Relaxed surfaces of MgNi3Rh3P4 (P-6m2)

Miller indices refer to the conventional cell with roughly a = 6.9 Å, c = 3.5 Å. A slab's termination, or an adsorbate's site, needn't be the most stable one. Unless it was free, the lattice is the bulk crystal's, which may come from another functional.

A (10-11) slab (3 Mg, 9 Ni, 12 P and 9 Rh atoms), relaxed in RPBE with the first 14 atoms held:
33
Lattice="6.9463 0 0 3.4731 6.9586 0 0 0 23.1704" pbc="T T F"
P 3.473 5.956 9.953
Rh 3.473 2.062 10.194
Mg 6.946 1.758 10.371
Ni 6.946 4.624 10.727
P 1.885 3.578 11.335
P 5.061 3.578 11.335
P 3.473 0.025 11.379
Rh 4.905 5.964 11.971
Rh 8.988 5.964 11.971
Ni 1.991 1.643 12.46
Ni 4.955 1.643 12.46
P 6.946 0.755 12.977
Rh 3.473 3.821 13.217
Mg 6.946 3.516 13.394
Rh 3.473 0.362 7.376
Mg 6.946 0.158 7.588
Ni 6.946 2.89 7.984
P 1.968 1.923 8.196
P 4.978 1.923 8.196
P 6.946 5.192 8.358
Rh 4.888 4.243 8.987
Rh 9.004 4.243 8.987
Ni 5.46 6.856 9.451
Ni 8.433 6.856 9.451
Ni 6.946 6.409 13.72
P 5.083 5.281 14.432
P 8.81 5.281 14.432
P 3.473 1.735 14.479
Rh 1.398 0.599 14.9
Rh 5.549 0.599 14.9
Ni 1.866 3.197 15.197
Ni 5.08 3.197 15.197
P 6.946 2.268 15.901

A (10-11) slab (3 Mg, 9 Ni, 12 P and 9 Rh atoms), relaxed in RPBE with the first 20 atoms held:
33
Lattice="6.9463 0 0 3.4731 6.9586 0 0 0 23.1704" pbc="T T F"
P 6.946 2.268 6.02
Ni 1.866 3.197 6.723
Ni 5.08 3.197 6.723
Rh 1.398 0.599 7.021
Rh 5.549 0.599 7.021
P 3.473 1.735 7.442
P 5.083 5.281 7.488
P 8.81 5.281 7.488
Ni 6.946 6.409 8.2
Mg 6.946 3.516 8.526
Rh 3.473 3.821 8.703
P 6.946 0.755 8.944
Ni 1.991 1.643 9.46
Ni 4.955 1.643 9.46
Rh 4.905 5.964 9.949
Rh 8.988 5.964 9.949
P 3.473 0.025 10.542
P 1.885 3.578 10.585
P 5.061 3.578 10.585
Ni 6.946 4.624 11.193
Mg 6.946 1.747 11.527
Rh 3.473 2.094 11.697
P 3.473 5.91 11.94
Ni 5.459 6.856 12.455
Ni 8.433 6.856 12.455
Rh 4.89 4.241 12.943
Rh 9.003 4.241 12.943
P 6.946 5.185 13.565
P 1.965 1.913 13.709
P 4.981 1.913 13.709
Ni 6.946 2.877 13.928
Mg 6.946 0.131 14.308
Rh 3.473 0.358 14.532

A (10-11) slab with C added as an adsorbate (1 C, 3 Mg, 9 Ni, 12 P and 9 Rh atoms), relaxed in RPBE with the first 21 atoms held:
34
Lattice="6.9463 0 0 3.4731 6.9586 0 0 0 23.1704" pbc="T T F"
Rh 3.473 0.362 6.126
Mg 6.946 0.158 6.338
Ni 6.946 2.89 6.734
P 1.968 1.923 6.946
P 4.978 1.923 6.946
P 6.946 5.192 7.108
Rh 4.888 4.243 7.737
Rh 9.004 4.243 7.737
Ni 5.46 6.856 8.201
Ni 8.433 6.856 8.201
P 3.473 5.956 8.703
Rh 3.473 2.062 8.944
Mg 6.946 1.758 9.121
Ni 6.946 4.624 9.477
P 3.473 0.025 10.129
P 1.885 3.578 10.085
P 5.061 3.578 10.085
Rh 4.905 5.964 10.721
Rh 8.988 5.964 10.721
Ni 1.991 1.643 11.21
Ni 4.955 1.643 11.21
P 6.946 0.688 11.769
Mg 6.946 3.549 12.095
Rh 3.473 3.932 12.084
Ni 6.946 6.471 12.493
P 3.473 1.784 13.227
P 5.116 5.305 13.214
P 8.777 5.305 13.214
Rh 1.382 0.602 13.688
Rh 5.564 0.602 13.688
Ni 1.747 3.217 13.921
Ni 5.199 3.217 13.921
C 6.946 2.707 14.465
P 6.946 1.282 15.503

A (10-11) slab with C added as an adsorbate (1 C, 3 Mg, 9 Ni, 12 P and 9 Rh atoms), relaxed in RPBE with the first 21 atoms held:
34
Lattice="6.9463 0 0 3.4731 6.9586 0 0 0 23.1704" pbc="T T F"
Rh 3.473 0.362 6.126
Mg 6.946 0.158 6.338
Ni 6.946 2.89 6.734
P 1.968 1.923 6.946
P 4.978 1.923 6.946
P 6.946 5.192 7.108
Rh 4.888 4.243 7.737
Rh 9.004 4.243 7.737
Ni 5.46 6.856 8.201
Ni 8.433 6.856 8.201
P 3.473 5.956 8.703
Rh 3.473 2.062 8.944
Mg 6.946 1.758 9.121
Ni 6.946 4.624 9.477
P 3.473 0.025 10.129
P 1.885 3.578 10.085
P 5.061 3.578 10.085
Rh 4.905 5.964 10.721
Rh 8.988 5.964 10.721
Ni 1.991 1.643 11.21
Ni 4.955 1.643 11.21
P 6.946 0.688 11.748
Mg 6.946 3.587 11.997
Rh 3.473 3.89 12.077
Ni 6.946 6.469 12.498
P 5.104 5.308 13.195
P 8.789 5.308 13.195
P 3.473 1.782 13.267
Rh 1.367 0.612 13.682
Rh 5.58 0.612 13.682
Ni 1.682 3.232 13.92
Ni 5.266 3.232 13.92
C 6.946 1.919 14.523
P 6.946 3.38 15.438

A (10-11) slab (3 Mg, 9 Ni, 12 P and 9 Rh atoms), relaxed in RPBE with the first 21 atoms held:
33
Lattice="6.9463 0 0 3.4731 6.9586 0 0 0 23.1704" pbc="T T F"
Rh 3.473 0.362 6.126
Mg 6.946 0.158 6.338
Ni 6.946 2.89 6.734
P 1.968 1.923 6.946
P 4.978 1.923 6.946
P 6.946 5.192 7.108
Rh 4.888 4.243 7.737
Rh 9.004 4.243 7.737
Ni 5.46 6.856 8.201
Ni 8.433 6.856 8.201
P 3.473 5.956 8.703
Rh 3.473 2.062 8.944
Mg 6.946 1.758 9.121
Ni 6.946 4.624 9.477
P 3.473 0.025 10.129
P 1.885 3.578 10.085
P 5.061 3.578 10.085
Rh 4.905 5.964 10.721
Rh 8.988 5.964 10.721
Ni 1.991 1.643 11.21
Ni 4.955 1.643 11.21
P 6.946 0.673 11.768
Rh 3.473 3.922 11.998
Mg 6.946 3.593 12.085
Ni 6.946 6.456 12.472
P 3.473 1.776 13.219
P 5.097 5.317 13.204
P 8.795 5.317 13.204
Rh 1.402 0.63 13.67
Rh 5.544 0.63 13.67
Ni 1.859 3.227 13.925
Ni 5.088 3.227 13.925
P 6.946 2.315 14.632
